Relaxed surfaces of Ta2Ir (P42/mnm)

Miller indices refer to the conventional cell with roughly a = 9.9 Å, c = 5.1 Å. A slab's termination, or an adsorbate's site, needn't be the most stable one. Unless it was free, the lattice is the bulk crystal's, which may come from another functional.

A (100) slab (10 Ir and 20 Ta atoms), relaxed in r2SCAN:
30
Lattice="5.0777 0 0 0 9.9022 0 0 0 24.5697" pbc="T T F"
Ir 2.539 4.099 7.611
Ta 1.292 1.776 8.253
Ta 3.785 1.776 8.253
Ta 0 4.643 8.42
Ta 2.539 8.969 8.938
Ir 0 7.249 9.2
Ta 2.539 6.281 9.366
Ir 0 9.892 9.737
Ta 2.539 3.747 10.188
Ir 0 2.599 10.529
Ta 2.539 1.041 10.942
Ta 0 5.3 10.998
Ta 1.286 8.12 11.588
Ta 3.791 8.12 11.588
Ir 2.539 5.606 12.183
Ir 0 0.655 12.387
Ta 1.252 3.169 12.982
Ta 3.825 3.169 12.982
Ta 2.539 0.349 13.572
Ta 0 5.992 13.627
Ir 2.539 7.551 14.041
Ta 0 8.698 14.382
Ir 2.539 4.94 14.833
Ta 0 1.33 15.204
Ir 2.539 2.298 15.37
Ta 0 4.018 15.632
Ta 2.539 9.594 16.15
Ta 1.246 6.727 16.317
Ta 3.831 6.727 16.317
Ir 0 9.05 16.959

A (100) slab with O added as an adsorbate (10 Ir, 1 O and 20 Ta atoms), relaxed in r2SCAN with the first 19 atoms held:
31
Lattice="5.0777 0 0 0 9.9022 0 0 0 24.5697" pbc="T T F"
Ir 2.539 4.099 6.361
Ta 1.292 1.776 7.003
Ta 3.785 1.776 7.003
Ta 0 4.643 7.17
Ta 2.539 8.969 7.688
Ir 0 7.249 7.95
Ta 2.539 6.281 8.116
Ir 0 9.892 8.487
Ta 2.539 3.747 8.938
Ir 0 2.599 9.279
Ta 2.539 1.041 9.692
Ta 0 5.3 9.748
Ta 1.286 8.12 10.338
Ta 3.791 8.12 10.338
Ir 2.539 5.606 10.933
Ir 0 0.655 11.137
Ta 1.252 3.169 11.732
Ta 3.825 3.169 11.732
Ta 2.539 0.349 12.322
Ta 0.001 5.996 12.405
Ir 2.542 7.538 12.796
Ta 0 8.685 13.128
Ir 2.544 4.943 13.551
Ta 5.076 1.296 13.952
Ir 2.534 2.296 14.097
Ta 5.073 4.025 14.427
Ta 2.538 9.604 14.926
Ta 1.263 6.725 15.109
Ta 3.816 6.734 15.123
Ir 5.074 9.084 15.694
O 5.077 5.315 15.98
